Relaxed surfaces of RbPd2Te3 (R-3m)

Miller indices refer to the conventional cell with roughly a = 8.1 Å, c = 19.8 Å. A slab's termination, or an adsorbate's site, needn't be the most stable one. Unless it was free, the lattice is the bulk crystal's, which may come from another functional.

A (0001) slab (8 Pd, 4 Rb and 12 Te atoms), relaxed in r2SCAN+rVV10:
24
Lattice="7.9129 0 0 -3.9564 6.8528 0 0 0 27.7074" pbc="T T F"
Rb 0 0 8.023
Te 3.956 0.051 9.105
Te 2.023 3.401 9.105
Te 5.89 3.401 9.105
Pd 0 4.569 10.448
Pd 1.996 1.152 10.459
Pd 5.917 1.152 10.459
Pd 3.956 4.548 10.459
Te 0 2.224 11.787
Te -2.03 5.741 11.787
Te 2.03 5.741 11.787
Rb 3.956 2.284 13.032
Rb 0 4.569 14.676
Te 1.926 1.112 15.92
Te 5.987 1.112 15.92
Te 3.956 4.628 15.92
Pd 0 2.305 17.249
Pd -1.96 5.7 17.249
Pd 1.96 5.7 17.249
Pd 3.956 2.284 17.259
Te -1.934 3.452 18.602
Te 1.934 3.452 18.602
Te 0 6.802 18.602
Rb 0 0 19.684
